Relaxed structures: β-Al1.25In0.25Ga0.5O3/β-AlIn0.25Ga0.75O3 on β-AlIn0.25Ga0.75O3(001)

Each layer is strained to the substrate's lattice, and an alloy is one ordered cell. In a superlattice, the layers' middles were held while the interfaces relaxed.

Bulk beta-Al1.25In0.25Ga0.5O3, strained in its (001) plane (Al1.25In0.25Ga0.5O3), relaxed in r2SCAN:
{"group": "Pm", "cell": {"a": 5.742, "b": 3.021, "c": 12.213, "beta": 103.49}, "sites": [["Al", "1a", 0.2176, 0, 0.9206], ["Al", "1a", 0.6706, 0, 0.3305], ["Al", "1a", 0.8015, 0, 0.092], ["Al", "1b", 0.3162, 0.5, 0.1542], ["Al", "1b", 0.7067, 0.5, 0.8561], ["Ga", "1b", 0.1892, 0.5, 0.3939], ["Ga", "1b", 0.7795, 0.5, 0.5791], ["In", "1a", 0.3195, 0, 0.6619], ["O", "1a", 0.1128, 0, 0.1579], ["O", "1a", 0.2425, 0, 0.4816], ["O", "1a", 0.4554, 0, 0.846], ["O", "1a", 0.5662, 0, 0.1693], ["O", "1a", 0.7235, 0, 0.49], ["O", "1a", 0.9064, 0, 0.8568], ["O", "1b", 0.0781, 0.5, 0.6676], ["O", "1b", 0.2638, 0.5, 0.999], ["O", "1b", 0.4307, 0.5, 0.3146], ["O", "1b", 0.5952, 0.5, 0.6865], ["O", "1b", 0.7555, 0.5, 0.0139], ["O", "1b", 0.8691, 0.5, 0.3285]]}

A superlattice of the two layers (23 Al, 12 Ga, 5 In and 60 O atoms), relaxed in r2SCAN:
100
Lattice="12.213 0 0 0 3.021 0 5.4607 0 28.018" pbc="T T T"
O 8.049 1.51 0.433
O 1.777 0 0.614
Ga 4.559 1.51 1.049
Al 10.952 0 1.216
O 5.558 0 1.352
O 11.848 1.51 1.47
In 7.655 0 1.779
Al 1.461 1.51 1.753
O 3.266 1.51 2.399
O 9.722 0 2.544
O 1.309 0 3.157
O 7.586 1.51 3.321
Al 3.137 0 3.74
Al 9.509 1.51 3.945
O 5.014 0 4.04
O 11.37 1.51 4.219
Ga 6.028 1.51 4.352
Al 12.263 0 4.475
O 2.848 1.51 4.852
O 9.249 0 5.061
O 6.709 1.51 6.019
O 12.65 0 6.213
Ga 3.217 1.51 6.64
Al 9.612 0 6.798
O 4.217 0 6.937
O 10.508 1.51 7.056
Al 12.332 1.51 7.349
In 6.315 0 7.367
O 1.926 1.51 7.988
O 8.382 0 8.126
O 12.182 0 8.745
O 6.247 1.51 8.907
Al 14.012 0 9.327
Al 8.169 1.51 9.529
O 3.675 0 9.623
O 10.03 1.51 9.802
Ga 4.687 1.51 9.933
Al 10.924 0 10.062
O 13.718 1.51 10.436
O 7.909 0 10.643
O 5.363 1.51 11.603
O 11.307 0 11.805
Ga 14.075 1.51 12.227
Al 8.274 0 12.376
O 2.861 0 12.525
O 9.165 1.51 12.645
In 4.954 0 12.946
Al 10.989 1.51 12.947
O 12.795 1.51 13.586
O 7.038 0 13.696
O 10.838 0 14.343
O 4.894 1.51 14.481
Al 12.672 0 14.928
Al 6.831 1.51 15.077
O 14.551 0 15.229
O 8.688 1.51 15.408
Ga 3.356 1.51 15.542
Al 9.588 0 15.67
O 12.378 1.51 16.034
O 6.533 0 16.167
O 4.023 1.51 17.22
O 10 0 17.407
Ga 12.717 1.51 17.829
Ga 6.883 0 17.97
O 13.713 0 18.131
O 7.876 1.51 18.27
In 15.793 0 18.567
Al 9.674 1.51 18.553
O 11.456 1.51 19.205
O 5.634 0 19.365
O 9.499 0 19.961
O 15.73 1.51 20.105
Al 11.319 0 20.552
Al 5.455 1.51 20.719
O 13.19 0 20.853
O 7.324 1.51 21.025
Ga 14.202 1.51 21.169
Al 8.233 0 21.279
O 11.024 1.51 21.657
O 5.159 0 21.807
O 14.871 1.51 22.846
O 8.636 0 23.025
Ga 11.356 1.51 23.451
Ga 5.524 0 23.601
O 12.357 0 23.755
O 6.516 1.51 23.886
In 14.444 0 24.199
Al 8.312 1.51 24.172
O 10.093 1.51 24.825
O 16.488 0 25.003
O 8.138 0 25.58
O 14.377 1.51 25.742
Al 9.954 0 26.17
Al 16.305 1.51 26.382
O 11.823 0 26.464
O 5.963 1.51 26.631
Ga 12.832 1.51 26.78
Al 6.862 0 26.883
O 9.663 1.51 27.278
O 16.045 0 27.498
